Relaxed structures: Fdd2 Au2O3(010) on Pnnm OsP2(010)

3 cells of Au2O3(010) on 4 of OsP2(010), with [103] along [102]; the film is strained by +1.6% and −3.5% in the plane and +1.1% along its normal. The learned potential PET-MAD placed the film on the substrate, for up to three pairs of terminations. DFT then relaxed up to 6 Å on each side of the interface, with the rest of the substrate held and the rest of the film rigid, and the same atoms of each slab alone.

The interface (42 Au, 63 O, 32 Os and 64 P atoms), relaxed in r2SCAN+rVV10:
201
Lattice="5.8624 5.088 0 -5.8624 5.088 0 0 0 60.48" pbc="T T F"
P -2.932 4.272 7.673
P -0.001 4.272 7.673
P 2.931 4.272 7.673
P -0.001 9.36 7.673
Os -1.469 2.612 8.535
Os 1.462 2.612 8.535
Os -1.469 7.7 8.535
Os 1.462 7.7 8.535
P 0 0.874 9.162
P -2.931 5.963 9.162
P 0 5.963 9.162
P 2.931 5.963 9.162
P -1.464 3.369 10.624
P 1.467 3.369 10.624
P -1.464 8.457 10.624
P 1.467 8.457 10.624
Os 0.001 0.004 11.38
Os -2.931 5.092 11.38
Os 0.001 5.092 11.38
Os 2.932 5.092 11.38
P -1.463 1.694 12.116
P 1.468 1.694 12.116
P -1.463 6.782 12.116
P 1.468 6.782 12.116
P -2.931 4.26 13.567
P 0 4.26 13.567
P 2.931 4.26 13.567
P 0 9.348 13.567
Os -1.466 2.544 14.315
Os 1.466 2.544 14.315
Os -1.466 7.632 14.315
Os 1.466 7.632 14.315
P 0 0.828 15.063
P -2.931 5.916 15.063
P 0 5.916 15.063
P 2.931 5.916 15.063
P -1.466 3.372 16.514
P 1.466 3.372 16.514
P -1.466 8.46 16.514
P 1.466 8.46 16.514
Os 0 0 17.262
Os -2.931 5.088 17.262
Os 0 5.088 17.262
Os 2.931 5.088 17.262
P -1.466 1.716 18.011
P 1.466 1.716 18.011
P -1.466 6.804 18.011
P 1.466 6.804 18.011
P -2.931 4.26 19.462
P 0 4.26 19.462
P 2.931 4.26 19.462
P 0 9.348 19.462
Os -1.466 2.544 20.21
Os 1.466 2.544 20.21
Os -1.466 7.632 20.21
Os 1.466 7.632 20.21
P 0 0.828 20.958
P -2.931 5.916 20.958
P 0 5.916 20.958
P 2.931 5.916 20.958
P -1.466 3.372 22.409
P 1.466 3.372 22.409
P -1.466 8.46 22.409
P 1.466 8.46 22.409
Os 0 0 23.157
Os -2.931 5.088 23.157
Os 0 5.088 23.157
Os 2.931 5.088 23.157
P -1.466 1.716 23.905
P 1.466 1.716 23.905
P -1.466 6.804 23.905
P 1.466 6.804 23.905
P -2.94 4.259 25.357
P -0.003 4.259 25.352
P 2.943 4.26 25.352
P -0.003 9.34 25.362
Os -1.457 2.558 26.064
Os -1.483 7.622 26.12
Os 1.466 7.632 26.102
Os 1.471 2.525 26.151
P 2.95 5.934 26.848
P -0.018 0.82 26.881
P -2.932 5.897 26.898
P 0.002 5.93 26.866
P -1.447 3.353 28.221
P 1.471 3.589 28.162
P -1.515 8.479 28.314
P 1.45 8.498 28.305
Os -0.029 5.112 28.985
Os 2.889 5.147 29.007
Os 5.775 5.076 29.021
Os -2.843 5.027 29.055
P -1.43 1.81 29.73
P -1.516 6.784 29.693
P 1.482 6.81 29.724
O 1.526 2.515 30.306
P -4.399 6.062 30.435
O -1.46 7.449 31.138
O 1.612 7.483 31.103
Au -1.307 3.625 31.216
Au 2.315 4.074 31.412
Au -0.258 9.149 31.574
O -4.79 5.649 31.912
O -0.761 5.175 32.374
O 3.084 5.509 32.427
Au -0.41 1.789 32.912
Au -2.125 6.492 32.917
Au 1.556 6.608 32.968
O 2.355 2.863 33.323
O 0.132 7.984 33.445
O -1.942 2.865 33.538
O -2.726 5.379 34.467
O 1.277 5.384 34.525
O 5.167 5.366 34.516
Au 2.737 4.002 34.948
Au -1.292 4.012 35.003
Au 0.696 9.096 35.004
O 0.023 2.675 35.563
O -1.884 7.723 35.568
O 1.996 7.751 35.592
Au -1.217 1.289 36.162
Au -3.191 6.397 36.153
Au 0.745 6.379 36.182
O -4.624 5.027 36.634
O -0.715 5.027 36.634
O 3.193 5.027 36.634
O -1.694 2.482 37.744
O 2.214 2.482 37.744
O 0.26 7.57 37.744
Au -4.148 3.854 38.22
Au -0.24 3.854 38.22
Au 3.668 3.854 38.22
O -2.864 5.207 38.811
O 1.044 5.207 38.811
O 4.953 5.207 38.811
Au -4.149 6.559 39.408
Au -0.241 6.559 39.408
Au 3.668 6.559 39.408
O 0.263 2.847 39.885
O -1.691 7.935 39.885
O 2.217 7.935 39.885
O -4.623 5.393 40.996
O -0.715 5.393 40.996
O 3.194 5.393 40.996
Au -3.174 4.019 41.474
Au 0.735 4.019 41.474
Au -1.22 9.107 41.474
O -1.886 2.669 42.07
O 2.022 2.669 42.07
O 0.068 7.757 42.07
Au 0.735 1.316 42.66
Au -1.219 6.404 42.66
Au 2.689 6.404 42.66
O -2.67 5.027 43.139
O 1.239 5.027 43.139
O 5.147 5.027 43.139
O 0.26 2.482 44.248
O -1.694 7.57 44.248
O 2.214 7.57 44.248
Au -2.194 3.854 44.724
Au 1.714 3.854 44.724
Au -0.24 8.942 44.724
O -4.818 5.207 45.315
O -0.91 5.207 45.315
O 2.998 5.207 45.315
Au -0.241 1.471 45.912
Au -2.195 6.559 45.912
Au 1.713 6.559 45.912
O -1.691 2.847 46.389
O 2.217 2.847 46.389
O 0.263 7.935 46.389
O -2.669 5.393 47.501
O 1.24 5.393 47.501
O 5.148 5.393 47.501
Au -1.218 4.034 47.978
Au 2.69 4.034 47.978
Au 0.736 9.122 47.978
O 0.06 2.675 48.561
O -1.894 7.763 48.561
O 2.014 7.763 48.561
Au -1.234 1.327 49.152
Au -3.188 6.415 49.152
Au 0.72 6.415 49.152
O -4.65 5.066 49.636
O -0.742 5.066 49.636
O 3.167 5.066 49.636
O -1.8 2.523 50.654
O 2.108 2.523 50.654
O 0.154 7.611 50.654
Au -4.328 3.861 51.287
Au -0.419 3.861 51.287
Au 3.489 3.861 51.287
O -3.13 5.239 52.011
O 0.778 5.239 52.011
O 4.686 5.239 52.011
Au 1.353 1.506 52.329
Au -0.601 6.594 52.329
Au 3.307 6.594 52.329
O -0.102 2.708 52.836
O -2.056 7.796 52.836
O 1.852 7.796 52.836

The strained slab of Fdd2 Au2O3(010) alone (42 Au and 63 O atoms), relaxed in r2SCAN+rVV10:
105
Lattice="5.8624 5.088 0 -5.8624 5.088 0 0 0 34.56" pbc="T T F"
O -0.055 2.639 6.545
O -2.009 7.726 6.545
O 1.899 7.726 6.545
Au -2.516 3.878 7.033
Au 1.393 3.878 7.033
Au -0.562 8.966 7.033
O -5.032 5.209 7.448
O -1.124 5.209 7.449
O 2.784 5.209 7.448
Au -0.397 1.514 8.086
Au -2.351 6.602 8.086
Au 1.557 6.602 8.086
O -1.795 2.812 8.7
O 2.113 2.812 8.7
O 0.159 7.9 8.7
O -2.692 5.381 9.717
O 1.217 5.381 9.717
O 5.125 5.381 9.717
Au -1.248 4.026 10.205
Au 2.66 4.026 10.205
Au 0.706 9.114 10.205
O 0.041 2.68 10.8
O -1.913 7.768 10.8
O 1.995 7.768 10.8
Au -1.228 1.311 11.375
Au -3.182 6.399 11.375
Au 0.726 6.399 11.375
O -4.626 5.042 11.848
O -0.718 5.042 11.848
O 3.191 5.042 11.848
O -1.697 2.497 12.957
O 2.211 2.497 12.957
O 0.257 7.585 12.957
Au -4.151 3.869 13.433
Au -0.242 3.869 13.433
Au 3.666 3.869 13.433
O -2.866 5.221 14.024
O 1.042 5.221 14.024
O 4.95 5.221 14.024
Au 1.711 1.486 14.621
Au -0.243 6.574 14.621
Au 3.665 6.574 14.621
O 0.26 2.862 15.098
O -1.694 7.95 15.098
O 2.215 7.95 15.098
O -4.625 5.408 16.21
O -0.717 5.408 16.21
O 3.191 5.408 16.21
Au -3.176 4.034 16.687
Au 0.732 4.034 16.687
Au 4.64 4.034 16.687
O -1.889 2.684 17.283
O 2.02 2.684 17.283
O 0.066 7.772 17.283
Au 0.732 1.331 17.873
Au -1.222 6.419 17.873
Au 2.686 6.419 17.873
O -2.672 5.042 18.352
O 1.236 5.042 18.352
O 5.145 5.042 18.352
O 0.257 2.497 19.462
O -1.697 7.585 19.462
O 2.211 7.585 19.462
Au -2.197 3.869 19.937
Au 1.712 3.869 19.937
Au -0.243 8.957 19.937
O -4.821 5.221 20.528
O -0.912 5.221 20.528
O 2.996 5.221 20.528
Au -0.243 1.486 21.126
Au -2.197 6.574 21.126
Au 1.711 6.574 21.126
O -1.694 2.862 21.602
O 2.215 2.862 21.602
O 0.26 7.95 21.602
O -2.671 5.408 22.714
O 1.237 5.408 22.714
O 5.145 5.408 22.714
Au -1.221 4.049 23.192
Au 2.687 4.049 23.192
Au 0.733 9.137 23.192
O 0.058 2.69 23.774
O -1.896 7.778 23.774
O 2.012 7.778 23.774
Au -1.237 1.342 24.366
Au -3.191 6.43 24.366
Au 0.717 6.43 24.366
O -4.652 5.081 24.849
O -0.744 5.081 24.849
O 3.164 5.081 24.849
O -1.803 2.538 25.867
O 2.105 2.538 25.867
O 0.151 7.626 25.867
Au -4.33 3.875 26.5
Au -0.422 3.875 26.5
Au 3.486 3.875 26.5
O -3.133 5.254 27.224
O 0.775 5.254 27.224
O 4.684 5.254 27.224
Au 1.351 1.521 27.542
Au -0.604 6.609 27.542
Au 3.305 6.609 27.542
O -0.104 2.723 28.049
O -2.058 7.811 28.049
O 1.85 7.811 28.049
